Relaxed point defects in Cd3TeSe2 (P3m1)

Each is one defect in a periodic cell, named by the atoms that it adds and removes. Nearby atoms may have rearranged, and its site needn't be the most stable one. Unless it was free, the lattice is the bulk crystal's, which may come from another functional.

One interstitial Te atom (Cd42Se28Te15, charge -2), loosely relaxed in r2SCAN+rVV10:
85
Lattice="8.8247 7.6424 0 11.0308 -3.8212 0 4.4123 0 -21.6051" pbc="T T T"
Cd 17.649 0.048 -21.592
Cd 15.443 3.863 -21.577
Cd 4.452 0.019 -21.549
Cd 19.859 3.944 -21.518
Te 13.272 -0.024 -18.866
Te 17.684 0.018 -18.757
Te 8.937 0.059 -18.803
Te 11.024 3.835 -18.85
Te 15.476 3.844 -18.756
Te 4.461 0.004 -18.739
Te 19.857 3.891 -18.705
Cd 13.23 2.526 -17.796
Cd 15.471 -1.251 -17.667
Cd 11.04 6.377 -17.713
Cd 15.563 6.426 -17.732
Cd 11.104 -1.202 -17.577
Cd 8.859 2.581 -17.619
Cd 17.672 2.561 -17.627
Te 6.804 -1.197 -14.953
Te 13.269 2.416 -15.019
Te 15.525 -1.311 -14.87
Te 11.09 6.368 -14.925
Te 11.127 -1.239 -14.788
Te 8.877 2.542 -14.824
Te 17.745 2.524 -14.836
Cd 13.407 5.028 -14.152
Cd 15.494 1.265 -13.807
Cd 13.329 -2.576 -13.723
Cd 8.947 5.089 -13.698
Cd 17.731 5.08 -13.739
Cd 6.68 1.277 -13.643
Cd 11.094 1.326 -13.642
Se 13.411 5.03 -11.585
Se 15.505 1.245 -11.195
Se 13.339 -2.546 -11.102
Se 11.087 1.47 -11.051
Se 8.948 5.085 -11.09
Se 17.731 5.1 -11.128
Se 6.688 1.273 -11.024
Cd 13.241 0.042 -10.426
Cd 15.454 3.835 -10.429
Cd 4.509 -0.124 -10.318
Cd 8.982 0.026 -10.258
Cd 19.934 3.812 -10.319
Cd 6.69 3.87 -10.256
Cd 11.293 4.169 -10.001
Se 12.699 5.898 -8.4
Se 13.144 0.191 -7.776
Se 15.39 3.516 -7.779
Se 8.923 -0.42 -7.684
Se 19.996 3.876 -7.672
Se 6.674 4.196 -7.663
Se 10.427 3.373 -7.535
Cd 12.913 2.742 -6.956
Cd 6.594 -1.697 -6.896
Te 5.547 0.857 -6.911
Cd 11.198 -1.276 -6.814
Cd 8.202 2.057 -6.78
Cd 17.758 2.829 -6.848
Cd 10.715 5.945 -6.759
Cd 15.368 -0.499 -6.712
Se 13.142 2.648 -4.278
Se 6.671 -1.483 -4.159
Se 11.002 -1.222 -4.171
Se 17.675 2.58 -4.194
Se 11.001 6.436 -4.171
Se 8.724 2.527 -4.146
Cd 6.368 1.211 -4.012
Se 4.234 2.891 -4.045
Cd 10.977 1.346 -3.455
Cd 13.209 -2.452 -3.417
Cd 8.824 5.069 -3.426
Cd 13.197 5.145 -3.394
Cd 8.884 -2.573 -3.312
Cd 15.369 1.578 -3.308
Se 6.586 1.306 -1.093
Se 11.031 1.319 -0.78
Se 8.811 5.119 -0.757
Se 8.867 -2.499 -0.675
Se 2.223 1.308 -0.746
Se 15.437 1.392 -0.67
Se 13.224 5.161 -0.733
Cd 8.736 0.117 -0.1
Cd 6.594 3.764 -0.09
Cd 4.503 0.104 -0.024

Te in place of one Cd atom (Cd41Se28Te15, charge +2), relaxed in r2SCAN+rVV10:
84
Lattice="8.8247 7.6424 0 11.0308 -3.8212 0 4.4123 0 -21.6051" pbc="T T T"
Te 4.439 -0.085 -18.859
Te 13.154 0.041 -18.894
Te 17.756 0.045 -18.904
Te 8.874 -0.003 -18.822
Te 10.999 3.838 -18.811
Te 15.401 3.836 -18.813
Te 19.843 3.781 -18.823
Te 15.458 -1.22 -17.739
Cd 10.99 -1.364 -17.62
Cd 8.881 2.482 -17.6
Cd 13.21 2.619 -17.632
Cd 17.6 2.626 -17.632
Cd 10.98 6.363 -17.612
Cd 15.551 6.359 -17.621
Te 11.027 -1.262 -14.859
Te 13.222 2.528 -14.869
Te 17.66 2.538 -14.868
Te 11.055 6.37 -14.852
Te 15.434 6.357 -14.86
Te 8.817 2.566 -14.847
Te 15.441 -1.276 -14.686
Cd 13.163 -2.579 -13.693
Cd 6.685 1.228 -13.7
Cd 11.019 1.282 -13.731
Cd 15.446 1.357 -13.706
Cd 8.844 5.118 -13.733
Cd 13.243 5.071 -13.735
Cd 17.649 5.092 -13.748
Se 13.232 -2.551 -11.097
Se 6.62 1.269 -11.101
Se 11.026 1.272 -11.126
Se 15.442 1.278 -11.107
Se 8.827 5.097 -11.127
Se 13.238 5.087 -11.129
Se 17.648 5.094 -11.138
Cd 4.413 -0.011 -10.32
Cd 8.831 -0.007 -10.313
Cd 13.231 0.008 -10.318
Cd 6.626 3.827 -10.323
Cd 11.033 3.821 -10.322
Cd 15.449 3.831 -10.314
Cd 19.843 3.82 -10.313
Se 4.411 -0.003 -7.685
Se 8.826 -0.002 -7.68
Se 13.236 -0.002 -7.684
Se 6.618 3.82 -7.689
Se 11.03 3.818 -7.688
Se 15.445 3.823 -7.682
Se 19.853 3.819 -7.68
Cd 6.62 -1.27 -6.904
Cd 11.034 -1.273 -6.903
Cd 4.415 2.548 -6.911
Cd 13.24 2.549 -6.911
Cd 17.649 2.546 -6.905
Cd 8.824 2.551 -6.909
Cd 11.031 6.367 -6.911
Se 4.413 2.55 -4.255
Se 13.241 2.549 -4.257
Se 17.652 2.546 -4.25
Se 8.818 2.551 -4.253
Se 11.028 6.363 -4.256
Se 6.617 -1.269 -4.249
Se 11.03 -1.274 -4.245
Cd 8.82 -2.547 -3.509
Cd 2.213 1.27 -3.522
Cd 6.617 1.28 -3.497
Cd 11.032 1.285 -3.528
Cd 15.447 1.279 -3.505
Cd 8.826 5.096 -3.492
Cd 13.238 5.098 -3.505
Se 8.804 -2.558 -0.829
Se 2.229 1.26 -0.84
Se 6.617 1.284 -0.819
Se 11.033 1.311 -0.845
Se 15.45 1.275 -0.828
Se 8.818 5.097 -0.815
Se 13.235 5.097 -0.836
Cd 11.034 -3.798 -0.172
Cd 8.843 0.005 -0.209
Cd 13.225 -0.002 -0.219
Cd 4.432 -0.014 -0.058
Cd 15.419 3.819 -0.058
Cd 6.62 3.828 -0.048
Cd 11.037 3.857 -0.049

Cd in place of one Se atom (Cd43Se27Te14, charge +2), relaxed in r2SCAN+rVV10:
84
Lattice="8.8247 7.6424 0 11.0308 -3.8212 0 4.4123 0 -21.6051" pbc="T T T"
Cd 17.649 0.004 -21.576
Cd 15.45 3.792 -21.561
Cd 19.837 3.857 -21.579
Cd 8.518 -0.175 -21.491
Cd 13.561 -0.2 -21.488
Cd 11.021 4.242 -21.495
Cd 11.033 1.289 -20.908
Te 4.418 -0.005 -18.806
Te 17.607 0.016 -18.786
Te 15.478 3.838 -18.775
Te 19.861 3.782 -18.788
Te 8.818 -0.001 -18.712
Te 13.222 0.002 -18.714
Te 11.032 3.812 -18.725
Cd 11.022 -1.355 -17.614
Cd 15.476 -1.317 -17.608
Cd 17.66 2.547 -17.619
Cd 8.751 2.591 -17.625
Cd 13.309 2.59 -17.614
Cd 11.051 6.428 -17.609
Cd 15.383 6.351 -17.595
Te 11.037 -1.28 -14.85
Te 8.821 2.542 -14.86
Te 17.647 2.546 -14.853
Te 15.423 -1.271 -14.847
Te 13.232 2.547 -14.85
Te 11.037 6.342 -14.847
Te 15.452 6.383 -14.836
Cd 13.231 -2.572 -13.754
Cd 6.609 1.299 -13.754
Cd 11.027 1.272 -13.764
Cd 15.443 1.285 -13.756
Cd 8.815 5.089 -13.762
Cd 17.659 5.092 -13.755
Cd 13.259 5.095 -13.746
Se 13.241 -2.554 -11.136
Se 6.617 1.277 -11.134
Se 11.024 1.268 -11.145
Se 15.447 1.271 -11.137
Se 8.821 5.091 -11.142
Se 13.238 5.099 -11.128
Se 17.649 5.097 -11.136
Cd 8.82 0.003 -10.352
Cd 13.238 0.001 -10.378
Cd 11.032 3.819 -10.377
Cd 15.445 3.822 -10.365
Cd 19.856 3.82 -10.371
Cd 4.419 0.006 -10.342
Cd 6.621 3.823 -10.346
Se 4.426 0.007 -7.687
Se 8.81 0.003 -7.695
Se 13.221 0.007 -7.725
Se 6.618 3.809 -7.69
Se 11.046 3.828 -7.725
Se 15.446 3.802 -7.713
Se 19.855 3.82 -7.721
Cd 11.024 -1.274 -6.967
Cd 17.661 2.543 -6.957
Cd 8.856 2.566 -6.96
Cd 11.033 6.377 -6.968
Cd 6.621 -1.309 -6.942
Cd 15.414 -1.252 -6.95
Cd 13.238 2.548 -6.938
Se 11.058 -1.285 -4.298
Se 13.236 2.547 -4.273
Se 4.386 2.572 -4.253
Se 8.854 2.554 -4.263
Se 17.642 2.576 -4.287
Se 11.006 6.348 -4.3
Se 6.613 -1.311 -4.244
Cd 6.618 1.274 -4
Cd 8.873 -2.526 -3.501
Cd 2.202 1.228 -3.519
Cd 11.061 1.239 -3.517
Cd 15.459 1.321 -3.504
Cd 8.787 5.12 -3.52
Cd 13.189 5.091 -3.51
Se 2.193 1.298 -0.853
Se 11.053 1.285 -0.853
Se 8.878 5.081 -0.856
Se 8.837 -2.601 -0.837
Se 15.39 1.314 -0.842
Se 13.217 5.068 -0.847
Cd 8.854 7.616 -0.009

Cd in place of one Se atom (Cd43Se27Te14, charge -2), relaxed in r2SCAN+rVV10:
84
Lattice="8.8247 7.6424 0 11.0308 -3.8212 0 4.4123 0 -21.6051" pbc="T T T"
Cd 17.713 -0.02 -21.572
Cd 19.765 3.916 -21.558
Cd 10.792 1.165 -21.534
Cd 13.248 7.606 -21.538
Cd 8.53 -0.193 -21.28
Te 13.115 -0.024 -19.141
Te 10.957 3.767 -19.079
Te 15.322 3.77 -18.758
Te 17.586 -0.05 -18.739
Te 4.308 -0.02 -18.711
Te 19.794 3.799 -18.73
Te 8.616 -0.128 -18.44
Cd 15.233 -1.208 -17.791
Cd 13.05 2.426 -17.824
Cd 11.071 -1.24 -17.736
Cd 17.561 2.529 -17.698
Cd 8.86 2.557 -17.743
Cd 10.946 6.191 -17.748
Cd 15.205 6.245 -17.49
Te 13.19 2.534 -14.974
Te 11.049 -1.278 -14.888
Te 15.408 -1.267 -14.945
Te 17.612 2.539 -14.869
Te 8.835 2.561 -14.893
Te 10.996 6.365 -14.906
Te 15.373 6.339 -14.708
Cd 13.249 -2.553 -13.774
Cd 6.604 1.327 -13.825
Cd 11.03 1.269 -13.773
Cd 15.381 1.273 -13.815
Cd 8.805 5.106 -13.775
Cd 17.673 5.097 -13.79
Cd 13.135 5.034 -13.746
Se 6.641 1.298 -11.173
Se 15.432 1.294 -11.168
Se 13.268 -2.54 -11.134
Se 11.05 1.278 -11.132
Se 8.818 5.11 -11.135
Se 13.235 5.097 -11.116
Se 17.678 5.107 -11.145
Cd 4.457 0.018 -10.324
Cd 8.835 0.015 -10.32
Cd 13.258 0.006 -10.291
Cd 6.601 3.838 -10.333
Cd 11.027 3.834 -10.323
Cd 15.467 3.844 -10.33
Cd 19.883 3.841 -10.318
Se 4.481 0.025 -7.688
Se 8.855 -0.002 -7.682
Se 6.629 3.817 -7.698
Se 11.067 3.849 -7.697
Se 19.899 3.847 -7.681
Se 15.498 3.865 -7.69
Se 13.309 -0.002 -7.648
Cd 17.691 2.546 -6.887
Cd 8.851 2.559 -6.899
Cd 13.287 2.578 -6.906
Cd 11.095 6.406 -6.884
Cd 11.075 -1.24 -6.827
Cd 6.652 -1.248 -6.732
Cd 4.474 2.532 -6.709
Se 17.726 2.522 -4.261
Se 9.019 2.647 -4.294
Se 13.353 2.635 -4.278
Se 11.161 6.462 -4.256
Se 11.095 -1.258 -4.193
Se 6.715 -1.063 -4.12
Se 4.665 2.489 -4.09
Cd 8.816 -2.57 -3.476
Cd 15.482 1.245 -3.464
Cd 8.986 5.173 -3.45
Cd 11.179 1.342 -3.445
Cd 2.35 1.37 -3.411
Cd 13.389 5.196 -3.429
Cd 7.127 1.564 -2.673
Cd 8.677 -0.102 -0.868
Se 8.831 -2.757 -0.827
Se 11.082 1.177 -0.809
Se 2.159 1.261 -0.756
Se 15.337 1.427 -0.829
Se 13.102 5.041 -0.784
Se 8.879 5.124 -0.809
Cd 6.531 3.786 -0.738
Cd 10.955 3.69 -0.004

Cd in place of one Se atom (Cd43Se27Te14, charge -1, atomic moments summing to 0.5 μB), relaxed in r2SCAN+rVV10:
84
Lattice="8.8247 7.6424 0 11.0308 -3.8212 0 4.4123 0 -21.6051" pbc="T T T"
Cd 17.636 -0.049 -21.587
Cd 15.369 3.644 -21.59
Cd 19.817 3.828 -21.562
Cd 13.36 7.531 -21.563
Cd 13.281 -0.349 -21.5
Cd 8.685 -0.245 -21.329
Te 11.045 3.638 -19.272
Te 17.675 -0.125 -18.753
Te 15.415 3.733 -18.758
Te 13.336 -0.152 -18.654
Te 4.419 -0.098 -18.737
Te 19.842 3.709 -18.748
Te 8.789 -0.151 -18.525
Cd 11.031 6.082 -17.904
Cd 8.98 2.528 -17.799
Cd 13.115 2.487 -17.812
Cd 17.614 2.437 -17.686
Cd 11.1 -1.395 -17.617
Cd 15.532 -1.407 -17.537
Cd 15.37 6.232 -17.537
Te 8.861 2.532 -14.959
Te 13.213 2.524 -14.971
Te 11.036 6.303 -15.039
Te 17.642 2.501 -14.874
Te 11.045 -1.333 -14.804
Te 15.476 -1.322 -14.751
Te 15.419 6.319 -14.748
Cd 13.25 -2.664 -13.79
Cd 6.713 1.264 -13.756
Cd 11.04 1.259 -13.801
Cd 15.402 1.287 -13.792
Cd 13.165 5.038 -13.778
Cd 8.862 5.073 -13.828
Cd 17.657 5.036 -13.738
Se 11.018 1.289 -11.162
Se 8.823 5.125 -11.187
Se 13.26 -2.559 -11.142
Se 6.656 1.308 -11.118
Se 15.416 1.33 -11.144
Se 13.228 5.109 -11.145
Se 17.653 5.095 -11.1
Cd 13.226 0.01 -10.365
Cd 11.018 3.844 -10.361
Cd 6.608 3.878 -10.363
Cd 4.455 0.016 -10.33
Cd 8.838 0.003 -10.3
Cd 19.875 3.836 -10.313
Cd 15.431 3.87 -10.266
Se 8.818 0.048 -7.655
Se 4.447 0.06 -7.685
Se 13.217 0.086 -7.718
Se 6.606 3.909 -7.718
Se 11.024 3.911 -7.73
Se 19.855 3.89 -7.672
Se 15.437 3.962 -7.613
Cd 15.428 -1.199 -6.923
Cd 8.823 2.622 -6.941
Cd 13.223 2.64 -6.896
Cd 17.636 2.626 -6.857
Cd 11.049 6.454 -6.894
Cd 11.043 -1.198 -6.842
Cd 6.622 -1.139 -6.656
Se 4.362 2.702 -4.298
Se 8.923 2.72 -4.32
Se 13.183 2.739 -4.262
Se 11.093 6.514 -4.261
Se 11.023 -1.185 -4.204
Se 17.643 2.664 -4.221
Se 6.638 -0.887 -4.008
Cd 15.359 1.432 -3.504
Cd 8.901 5.256 -3.465
Cd 8.763 -2.398 -3.403
Cd 13.252 -2.425 -3.397
Cd 11.037 1.377 -3.398
Cd 13.317 5.292 -3.393
Cd 6.674 1.929 -3.114
Se 15.304 1.339 -0.862
Se 8.896 -2.829 -0.791
Se 10.982 1.124 -0.771
Se 2.246 1.223 -0.759
Cd 6.507 3.721 -0.829
Se 8.868 5.045 -0.833
Se 13.132 4.95 -0.769
Cd 6.584 0.935 -0.475

Cd in place of one Te atom (Cd43Se28Te13, charge +2), relaxed in r2SCAN+rVV10:
84
Lattice="8.8247 7.6424 0 11.0308 -3.8212 0 4.4123 0 -21.6051" pbc="T T T"
Cd 13.225 6.391 -19.296
Te 13.143 -0.091 -18.812
Te 17.675 -0.101 -18.836
Te 8.723 0.081 -18.83
Te 11.074 3.833 -18.81
Te 15.497 3.796 -18.782
Te 19.903 3.842 -18.834
Cd 10.876 -1.268 -17.655
Cd 13.272 2.48 -17.69
Cd 17.752 2.46 -17.696
Cd 8.861 2.57 -17.582
Cd 15.561 6.318 -17.562
Cd 15.412 -0.865 -17.502
Cd 21.879 2.484 -17.525
Te 10.984 -1.265 -14.884
Te 13.259 2.501 -14.904
Te 17.646 2.54 -14.911
Te 15.444 -1.334 -14.817
Te 8.863 2.574 -14.829
Te 11.069 6.375 -14.812
Te 15.399 6.377 -14.837
Cd 17.63 5.079 -13.76
Cd 13.167 -2.52 -13.739
Cd 6.682 1.286 -13.73
Cd 11.063 1.267 -13.734
Cd 15.467 1.255 -13.749
Cd 13.243 5.009 -13.731
Cd 8.807 5.136 -13.731
Se 13.227 -2.547 -11.131
Se 6.617 1.271 -11.123
Se 11.033 1.268 -11.126
Se 15.447 1.271 -11.138
Se 8.824 5.101 -11.122
Se 13.236 5.082 -11.126
Se 17.64 5.091 -11.146
Cd 4.406 -0.004 -10.341
Cd 8.826 -0.005 -10.329
Cd 13.243 0.004 -10.328
Cd 6.621 3.824 -10.326
Cd 11.027 3.817 -10.325
Cd 15.447 3.816 -10.324
Cd 19.846 3.829 -10.322
Se 4.408 -0.008 -7.7
Se 8.824 0.002 -7.689
Se 13.241 -0.004 -7.691
Se 6.619 3.822 -7.688
Se 11.028 3.818 -7.686
Se 15.448 3.817 -7.686
Se 19.854 3.823 -7.683
Cd 6.619 -1.273 -6.921
Cd 11.033 -1.268 -6.916
Cd 4.418 2.542 -6.924
Cd 13.239 2.547 -6.92
Cd 17.654 2.547 -6.903
Cd 8.823 2.551 -6.907
Cd 11.029 6.367 -6.911
Se 6.615 -1.268 -4.262
Se 11.029 -1.27 -4.254
Se 4.423 2.549 -4.266
Se 13.239 2.548 -4.263
Se 8.823 2.546 -4.244
Se 17.659 2.55 -4.237
Se 11.028 6.367 -4.245
Cd 8.818 -2.533 -3.512
Cd 2.217 1.287 -3.536
Cd 6.618 1.275 -3.488
Cd 11.039 1.282 -3.505
Cd 15.443 1.276 -3.516
Cd 8.831 5.089 -3.501
Cd 13.244 5.094 -3.507
Se 8.802 -2.52 -0.822
Se 2.246 1.295 -0.844
Se 6.622 1.27 -0.817
Se 11.022 1.301 -0.831
Se 15.423 1.263 -0.843
Se 8.826 5.084 -0.767
Se 13.264 5.091 -0.834
Cd 11.044 -3.752 -0.383
Cd 4.435 -0.023 -0.061
Cd 13.205 0.03 -0.072
Cd 6.564 3.809 -0.064
Cd 15.448 3.791 -0.065
Cd 8.846 0.039 -0.037
Cd 11.092 3.83 -0.023

Cd in place of one Te atom (Cd43Se28Te13, charge +4), relaxed in r2SCAN+rVV10:
84
Lattice="8.8247 7.6424 0 11.0308 -3.8212 0 4.4123 0 -21.6051" pbc="T T T"
Cd 13.207 4.893 -19.829
Te 8.798 0.03 -18.852
Te 13.189 -0.068 -18.841
Te 17.64 -0.061 -18.849
Te 15.514 3.749 -18.792
Te 10.909 3.762 -18.793
Te 19.902 3.89 -18.835
Cd 10.985 -1.234 -17.587
Cd 13.18 2.412 -17.572
Cd 17.911 2.404 -17.573
Cd 15.406 -0.738 -17.399
Cd 21.571 2.313 -17.355
Cd 8.533 2.369 -17.419
Cd 15.983 6.095 -17.346
Te 15.461 -1.358 -14.771
Te 10.957 -1.261 -14.843
Te 13.284 2.498 -14.838
Te 8.903 2.636 -14.753
Te 17.61 2.583 -14.849
Te 11.079 6.399 -14.732
Te 15.367 6.417 -14.748
Cd 13.149 -2.473 -13.681
Cd 15.479 1.206 -13.686
Cd 11.084 1.258 -13.681
Cd 19.821 1.393 -13.651
Cd 13.229 4.988 -13.655
Cd 17.597 5.124 -13.666
Cd 6.733 1.342 -13.645
Se 13.227 -2.524 -11.095
Se 6.622 1.291 -11.065
Se 11.036 1.293 -11.093
Se 15.448 1.288 -11.099
Se 8.816 5.119 -11.069
Se 13.235 5.1 -11.077
Se 17.652 5.106 -11.082
Cd 4.403 0.018 -10.327
Cd 8.839 0.015 -10.305
Cd 13.242 0.024 -10.306
Cd 6.616 3.844 -10.287
Cd 11.021 3.838 -10.296
Cd 15.45 3.831 -10.306
Cd 19.859 3.845 -10.284
Se 4.407 0.034 -7.693
Se 8.838 0.026 -7.673
Se 13.239 0.03 -7.676
Se 19.854 3.848 -7.65
Se 6.632 3.866 -7.654
Se 11.017 3.86 -7.662
Se 15.438 3.851 -7.675
Cd 6.619 -1.233 -6.974
Cd 4.423 2.585 -6.965
Cd 13.229 2.582 -6.956
Cd 11.043 -1.242 -6.927
Cd 8.825 2.565 -6.927
Cd 17.636 2.596 -6.914
Cd 11.043 6.413 -6.925
Se 6.604 -1.212 -4.308
Se 11.036 -1.234 -4.254
Se 4.439 2.601 -4.296
Se 13.244 2.594 -4.289
Se 8.829 2.56 -4.241
Se 17.644 2.62 -4.223
Se 11.05 6.432 -4.232
Cd 8.833 5.128 -3.85
Cd 13.275 -2.454 -3.578
Cd 8.796 -2.442 -3.571
Cd 11.068 1.317 -3.568
Cd 15.434 1.314 -3.582
Cd 13.265 5.128 -3.577
Cd 6.604 1.311 -3.539
Se 8.783 -2.474 -0.858
Se 2.264 1.332 -0.863
Se 11.018 1.313 -0.873
Se 15.37 1.319 -0.889
Se 13.334 5.15 -0.884
Se 6.63 1.268 -0.848
Se 8.827 5.114 -0.818
Cd 11.034 -3.69 -0.733
Cd 6.425 3.779 -0.21
Cd 11.242 3.817 -0.185
Cd 4.427 0.014 -0.1
Cd 8.855 0.068 -0.064
Cd 13.189 0.051 -0.101
Cd 15.474 3.811 -0.074

Cd in place of one Te atom (Cd43Se28Te13, charge -2), relaxed in r2SCAN+rVV10:
84
Lattice="8.8247 7.6424 0 11.0308 -3.8212 0 4.4123 0 -21.6051" pbc="T T T"
Cd 13.201 0.017 -21.601
Cd 15.45 3.836 -21.551
Cd 8.758 -0.012 -21.483
Cd 17.652 0.009 -21.549
Cd 11.042 3.842 -21.54
Cd 19.944 3.833 -21.468
Cd 4.572 0.329 -19.103
Te 12.875 0.042 -18.802
Te 8.272 -0.193 -18.684
Te 17.512 -0.005 -18.732
Te 15.68 3.683 -18.74
Te 20.424 3.741 -18.673
Te 10.949 3.863 -18.725
Cd 10.66 -1.402 -17.812
Cd 8.735 2.419 -17.827
Cd 18.081 2.536 -17.767
Cd 13.279 2.589 -17.818
Cd 15.119 -1.256 -17.743
Cd 14.68 6.031 -17.522
Cd 11.871 6.28 -17.456
Te 11.018 -1.268 -14.969
Te 8.799 2.53 -14.969
Te 13.229 2.608 -14.955
Te 15.421 -1.255 -14.917
Te 17.67 2.546 -14.942
Te 15.49 6.324 -14.791
Te 11.023 6.356 -14.752
Cd 11.032 1.293 -13.885
Cd 15.422 1.303 -13.856
Cd 13.225 -2.505 -13.805
Cd 6.598 1.281 -13.837
Cd 8.782 5.045 -13.798
Cd 17.728 5.063 -13.75
Cd 13.263 5.113 -13.679
Se 13.23 -2.518 -11.161
Se 6.608 1.285 -11.188
Se 11.025 1.279 -11.226
Se 15.45 1.296 -11.197
Se 8.829 5.084 -11.156
Se 13.242 5.081 -11.054
Se 17.679 5.082 -11.116
Cd 4.407 0.024 -10.367
Cd 8.821 0.018 -10.397
Cd 13.241 0.043 -10.388
Cd 6.61 3.833 -10.376
Cd 11.019 3.798 -10.335
Cd 15.472 3.811 -10.319
Cd 19.889 3.809 -10.334
Se 4.395 0.024 -7.718
Se 8.819 -0.004 -7.747
Se 13.239 0.024 -7.737
Se 6.635 3.83 -7.732
Se 11.026 3.804 -7.687
Se 15.456 3.826 -7.671
Se 19.875 3.812 -7.688
Cd 11.036 -1.257 -6.937
Cd 6.603 -1.245 -6.918
Cd 8.814 2.531 -6.888
Cd 17.665 2.544 -6.884
Cd 4.424 2.581 -6.931
Cd 13.246 2.558 -6.874
Cd 11.049 6.355 -6.876
Se 11.038 -1.271 -4.294
Se 6.579 -1.241 -4.278
Se 4.45 2.601 -4.296
Se 8.814 2.511 -4.249
Se 17.668 2.545 -4.243
Se 13.235 2.555 -4.226
Se 11.047 6.352 -4.231
Cd 8.8 -2.517 -3.528
Cd 2.253 1.302 -3.542
Cd 6.594 1.287 -3.393
Cd 11.03 1.264 -3.422
Cd 15.454 1.304 -3.405
Cd 8.837 5.059 -3.429
Cd 13.258 5.098 -3.374
Se 8.796 -2.497 -0.904
Se 2.285 1.339 -0.922
Se 11.017 1.273 -0.778
Se 15.446 1.302 -0.763
Se 8.835 5.088 -0.794
Se 6.542 1.282 -0.75
Se 13.293 5.075 -0.722
Cd 11.066 -3.738 -0.134

Cd in place of one Te atom (Cd43Se28Te13, charge -1, atomic moments summing to 0.5 μB), relaxed in r2SCAN+rVV10:
84
Lattice="8.8247 7.6424 0 11.0308 -3.8212 0 4.4123 0 -21.6051" pbc="T T T"
Cd 17.649 0.007 -21.579
Cd 8.762 -0.012 -21.484
Cd 11.045 3.841 -21.548
Cd 15.448 3.839 -21.545
Cd 19.93 3.828 -21.471
Cd 4.58 0.341 -19.114
Te 12.882 0.009 -18.805
Te 17.552 -0.017 -18.759
Te 8.282 -0.182 -18.684
Te 15.662 3.701 -18.73
Te 20.404 3.722 -18.677
Te 10.975 3.858 -18.731
Cd 10.65 -1.421 -17.802
Cd 8.766 2.42 -17.805
Cd 13.283 2.562 -17.805
Cd 15.164 -1.172 -17.733
Cd 18.058 2.532 -17.747
Cd 14.691 6.058 -17.497
Cd 11.862 6.273 -17.462
Te 11.015 -1.27 -14.967
Te 8.801 2.531 -14.96
Te 15.422 -1.257 -14.917
Te 17.665 2.546 -14.931
Te 13.226 2.602 -14.948
Te 11.023 6.345 -14.756
Te 15.485 6.318 -14.773
Cd 11.031 1.287 -13.878
Cd 15.419 1.304 -13.856
Cd 13.218 -2.516 -13.812
Cd 6.603 1.277 -13.836
Cd 8.782 5.047 -13.793
Cd 13.255 5.105 -13.673
Cd 17.73 5.064 -13.745
Se 13.229 -2.522 -11.166
Se 6.606 1.284 -11.186
Se 11.024 1.276 -11.22
Se 15.447 1.289 -11.2
Se 8.826 5.085 -11.151
Se 17.675 5.083 -11.112
Se 13.239 5.076 -11.049
Cd 4.404 0.021 -10.369
Cd 8.82 0.018 -10.391
Cd 13.237 0.035 -10.385
Cd 6.609 3.83 -10.376
Cd 11.015 3.796 -10.334
Cd 15.47 3.808 -10.323
Cd 19.886 3.809 -10.335
Se 4.396 0.021 -7.719
Se 8.818 0.003 -7.739
Se 13.239 0.023 -7.735
Se 6.632 3.831 -7.73
Se 11.025 3.805 -7.685
Se 15.456 3.823 -7.675
Se 19.875 3.817 -7.688
Cd 11.035 -1.256 -6.935
Cd 6.603 -1.249 -6.921
Cd 8.814 2.538 -6.886
Cd 17.666 2.545 -6.886
Cd 4.422 2.577 -6.932
Cd 13.245 2.557 -6.876
Cd 11.047 6.356 -6.88
Se 11.037 -1.265 -4.292
Se 6.58 -1.24 -4.28
Se 4.449 2.6 -4.297
Se 8.811 2.52 -4.244
Se 17.667 2.545 -4.245
Se 13.235 2.557 -4.228
Se 11.048 6.354 -4.235
Cd 2.252 1.301 -3.55
Cd 8.8 -2.518 -3.534
Cd 6.593 1.286 -3.395
Cd 11.03 1.269 -3.429
Cd 15.452 1.303 -3.408
Cd 8.838 5.069 -3.432
Cd 13.258 5.099 -3.376
Se 8.78 -2.499 -0.91
Se 2.286 1.335 -0.93
Se 6.548 1.28 -0.751
Se 11.014 1.281 -0.783
Se 15.448 1.297 -0.767
Se 8.836 5.1 -0.794
Se 13.288 5.077 -0.725
Cd 11.054 -3.715 -0.155
Cd 8.795 0.012 -0.004
